Relaxed surfaces of Cu6IrO8 (Immm)

Miller indices refer to the conventional cell with roughly a = 5.7 Å, b = 5.8 Å, c = 10.3 Å. A slab's termination, or an adsorbate's site, needn't be the most stable one. Unless it was free, the lattice is the bulk crystal's, which may come from another functional.

A (011) slab (18 Cu, 3 Ir and 24 O atoms, net moment 3 μB), relaxed in r2SCAN with the first 20 atoms held:
45
Lattice="5.6982 0 0 2.8491 5.9295 0 0 0 29.4699" pbc="T T F"
O 5.698 5.428 12.156
O 2.849 5.515 12.237
Cu 5.698 1.433 12.858
Cu 4.274 4.398 12.858
Cu 7.123 4.398 12.858
O 5.698 3.281 13.479
O 2.849 3.368 13.56
O 5.698 1.01 14.761
O 2.849 1.035 14.877
Ir 2.849 2.866 15.396
Cu 5.698 2.866 15.396
Cu 4.274 5.831 15.396
Cu 7.123 5.831 15.396
O 2.849 4.698 15.916
O 5.698 4.722 16.032
O 2.849 2.365 17.233
O 5.698 2.451 17.314
Cu 1.425 1.335 17.935
Cu 4.274 1.335 17.935
Cu 5.698 4.299 17.935
O 2.849 2.752 7.34
Cu 1.449 1.582 7.828
Cu 4.249 1.582 7.828
Cu 2.849 4.493 7.909
O 5.698 0.48 8.218
O 2.849 0.346 8.49
O 5.698 4.048 9.822
O 2.849 4.129 9.795
Cu 5.698 0.04 10.311
Cu 1.427 2.952 10.332
Cu 4.271 2.952 10.332
Ir 5.698 5.91 10.309
O 2.849 1.823 10.803
O 5.698 1.837 10.95
O 2.849 0.198 18.446
O 5.698 0.362 18.747
O 5.698 4.006 19.932
O 2.849 3.988 19.999
Cu 5.698 5.852 20.392
Cu 1.434 2.845 20.468
Cu 4.264 2.845 20.468
Ir 2.849 5.801 20.626
O 2.849 1.693 20.88
O 5.698 1.75 20.959
O 2.849 5.34 22.295

A (011) slab (36 Cu, 6 Ir and 48 O atoms, net moment 6.3 μB), relaxed in r2SCAN with the first 40 atoms held:
90
Lattice="6.5785 0 0 1.6427 10.2722 0 0 0 29.5508" pbc="T T F"
O 0.897 3.592 12.237
O 5.008 8.728 12.237
O 2.209 1.062 12.318
O 6.32 6.198 12.318
Cu 0.586 1.862 12.939
Cu 3.875 1.862 12.939
Cu 5.93 4.43 12.939
Cu 1.407 6.998 12.939
Cu 4.697 6.998 12.939
Cu 3.463 9.566 12.939
O 0.274 0.132 13.641
O 5.541 2.662 13.56
O 4.385 5.268 13.641
O 3.073 7.798 13.56
O 3.494 1.679 14.842
O 7.604 6.815 14.842
O 2.282 4.257 14.958
O 6.393 9.394 14.958
Cu 1.878 2.483 15.477
Cu 5.167 2.483 15.477
Ir 3.933 5.051 15.477
Cu 7.222 5.051 15.477
Cu 2.699 7.619 15.477
Cu 5.988 7.619 15.477
Cu 4.754 10.187 15.477
Ir 8.044 10.187 15.477
O 1.473 0.708 15.997
O 5.584 5.844 15.997
O 6.84 3.287 16.113
O 4.372 8.423 16.113
O 3.481 4.834 17.314
O 7.591 9.97 17.314
O 4.793 2.303 17.395
O 2.325 7.439 17.395
Cu 4.403 0.535 18.016
Cu 3.169 3.103 18.016
Cu 6.459 3.103 18.016
Cu 1.935 5.671 18.016
Cu 3.991 8.239 18.016
Cu 7.28 8.239 18.016
O 2.377 7.45 7.309
O 3.727 4.948 7.405
O 7.895 10.112 7.426
Cu 4.6 0.605 7.897
Cu 3.307 3.186 7.894
Cu 2.074 5.76 7.87
Cu 7.471 8.305 7.881
Cu 1.267 0.536 7.976
Cu 5.26 5.754 7.998
O 2.97 1.403 8.298
O 6.967 6.525 8.382
O 1.641 4.051 8.523
O 5.872 9.039 8.546
O 0.953 0.451 9.87
O 6.22 3.001 9.878
O 5.021 5.577 9.902
O 3.798 8.132 9.93
Cu 2.609 1.247 10.383
Cu 5.856 1.228 10.4
Ir 1.296 3.82 10.373
Cu 4.594 3.789 10.406
Cu 3.378 6.371 10.43
Cu 6.694 6.378 10.403
Cu 2.174 8.941 10.425
Ir 5.465 8.912 10.387
O 2.955 4.593 10.881
O 7.11 9.725 10.899
O 4.232 2.025 11.027
O 1.763 7.176 11.026
O 1.521 3.893 18.525
O 5.643 9.031 18.552
O 2.816 1.355 18.683
O 7.002 6.527 18.797
O 6.155 2.914 20.037
O 4.899 5.528 20.004
O 3.667 8.126 20.028
Ir 2.48 1.207 20.497
Cu 1.248 3.738 20.482
Cu 4.497 3.751 20.532
Cu 3.263 6.303 20.516
Cu 5.33 8.914 20.502
Cu 5.708 1.166 20.744
Ir 6.534 6.269 20.67
Cu 2.001 8.863 20.737
O 0.866 0.411 20.82
O 2.844 4.531 20.933
O 1.645 7.06 21.048
O 4.048 1.996 21.118
O 6.899 9.643 21.095
O 6.093 6.003 22.33

A (101) slab (18 Cu, 3 Ir and 24 O atoms, net moment 2.9 μB), relaxed in r2SCAN with the first 15 atoms held:
45
Lattice="5.8301 0 0 -2.9151 5.8973 0 0 0 28.07" pbc="T T F"
O 1.562 0.595 12.149
O 4.268 0.595 12.149
Ir 2.915 1.768 12.796
Cu -1.458 4.717 12.796
Cu 1.458 4.717 12.796
O 1.562 2.941 13.444
O 4.268 2.941 13.444
O -1.466 5.147 14.661
O 1.466 5.147 14.661
Cu 0 0.392 15.291
Cu 2.915 0.392 15.291
Cu -1.458 3.34 15.291
Cu 1.458 3.34 15.291
O 1.449 1.533 15.921
O 4.381 1.533 15.921
O -1.614 3.342 7.219
O 1.614 3.342 7.219
Ir 2.915 4.522 7.733
Cu 1.378 1.688 7.861
Cu 4.452 1.688 7.861
O -1.601 5.779 8.348
O 1.601 5.779 8.348
O 1.449 2.028 9.782
O 4.382 2.028 9.782
Cu 1.462 0.201 10.268
Cu 4.368 0.201 10.268
Cu 0 3.15 10.377
Cu 2.915 3.153 10.362
O -1.452 4.306 10.927
O 1.452 4.306 10.927
O -1.346 3.716 17.144
O 1.346 3.716 17.144
Ir 0 4.91 17.742
Cu 1.451 1.958 17.811
Cu 4.379 1.958 17.811
O 1.552 0.167 18.326
O 4.278 0.167 18.326
O 1.452 2.309 19.761
O 4.378 2.309 19.761
Cu 1.43 0.461 20.233
Cu 4.401 0.461 20.233
Cu 2.915 3.519 20.296
Cu 0 3.552 20.271
O -1.475 4.639 20.816
O 1.475 4.639 20.816

A (100) slab (24 Cu, 4 Ir and 32 O atoms, net moment 3.6 μB), relaxed in r2SCAN with the first 19 atoms held:
60
Lattice="5.8301 0 0 0 10.3269 0 0 0 25.7164" pbc="T T F"
Cu 1.458 2.582 11.434
Cu 4.373 2.582 11.434
Cu 1.458 7.745 11.434
Cu 4.373 7.745 11.434
Cu 0 0 12.858
Cu 2.915 0 12.858
O 1.466 1.304 12.858
O 4.364 1.304 12.858
O 1.562 3.824 12.858
O 4.268 3.824 12.858
Ir 2.915 5.163 12.858
O 1.562 6.503 12.858
O 4.268 6.503 12.858
O 1.466 9.023 12.858
O 4.364 9.023 12.858
Cu 1.458 2.582 14.283
Cu 4.373 2.582 14.283
Cu 1.458 7.745 14.283
Cu 4.373 7.745 14.283
Cu 0 0 7.307
Cu 2.915 0 7.289
O 1.518 1.23 7.261
O 4.312 1.23 7.261
O 1.518 9.096 7.261
O 4.312 9.096 7.261
Cu 1.545 2.477 8.575
Cu 4.285 2.477 8.575
Cu 1.545 7.85 8.575
Cu 4.285 7.85 8.575
O 1.464 3.848 9.895
O 4.366 3.848 9.895
Cu 0 5.163 9.889
O 1.464 6.479 9.895
O 4.366 6.479 9.895
Cu 2.915 5.163 9.962
Ir 0 0 10.104
O 1.349 1.295 10.107
O 4.481 1.295 10.107
O 1.349 9.032 10.107
O 4.481 9.032 10.107
Cu 0 5.163 15.545
O 1.454 3.912 15.603
O 4.376 3.912 15.603
Cu 2.915 5.163 15.571
O 1.454 6.415 15.603
O 4.376 6.415 15.603
Ir 0 0 15.804
O 1.33 1.371 15.808
O 4.5 1.371 15.808
O 1.33 8.956 15.808
O 4.5 8.956 15.808
Cu 1.385 2.711 17.136
Cu 4.445 2.711 17.136
Cu 1.385 7.616 17.136
Cu 4.445 7.616 17.136
O 1.64 3.846 18.489
O 4.19 3.846 18.489
Ir 2.915 5.163 18.549
O 1.64 6.481 18.489
O 4.19 6.481 18.489

A (010) slab (24 Cu, 4 Ir and 32 O atoms, net moment 4.7 μB), relaxed in r2SCAN:
60
Lattice="5.6982 0 0 0 10.3269 0 0 0 26.1898" pbc="T T F"
Cu 1.389 7.74 7.345
Cu 4.309 7.74 7.345
O 0 8.987 7.271
O 2.849 8.975 7.288
O 0 6.584 7.44
O 2.849 6.549 7.466
Cu 0 10.219 8.65
Ir 2.849 10.164 8.727
Cu 2.849 5.385 8.861
O 2.849 1.62 9.201
O 0 1.307 9.922
Cu 1.415 2.656 9.928
Cu 4.283 2.656 9.928
O 2.849 3.938 10.09
O 2.849 9.005 10.141
O 0 8.977 10.231
Cu 1.406 7.736 10.344
Cu 4.292 7.736 10.344
O 0 3.797 10.433
O 2.849 6.524 10.425
O 0 6.476 10.506
Cu 0 10.323 11.541
Cu 2.849 5.12 11.736
Ir 0 5.117 11.815
O 0 1.256 12.942
O 2.849 1.261 12.966
Cu 1.431 2.519 13.024
Cu 4.267 2.519 13.024
O 0 8.967 13.049
O 0 3.747 13.127
O 2.849 3.804 13.141
O 2.849 8.911 13.062
O 0 6.424 13.223
O 2.849 6.419 13.248
Cu 1.418 7.682 13.166
Cu 4.281 7.682 13.166
Ir 2.849 10.281 14.375
Cu 0 10.284 14.454
Cu 2.849 5.16 14.648
O 2.849 1.312 15.684
O 0 1.36 15.765
Cu 1.443 2.572 15.846
Cu 4.256 2.572 15.846
O 2.849 8.961 15.757
O 0 3.841 16.049
O 2.849 3.813 15.959
O 0 9.101 16.1
O 2.849 6.47 16.268
Cu 1.434 7.82 16.262
Cu 4.264 7.82 16.262
O 0 6.784 16.989
Cu 0 0.222 17.328
Ir 0 5.001 17.463
Cu 2.849 5.056 17.54
O 0 1.386 18.723
O 2.849 1.421 18.75
Cu 1.46 2.576 18.845
Cu 4.238 2.576 18.845
O 0 3.812 18.902
O 2.849 3.823 18.919
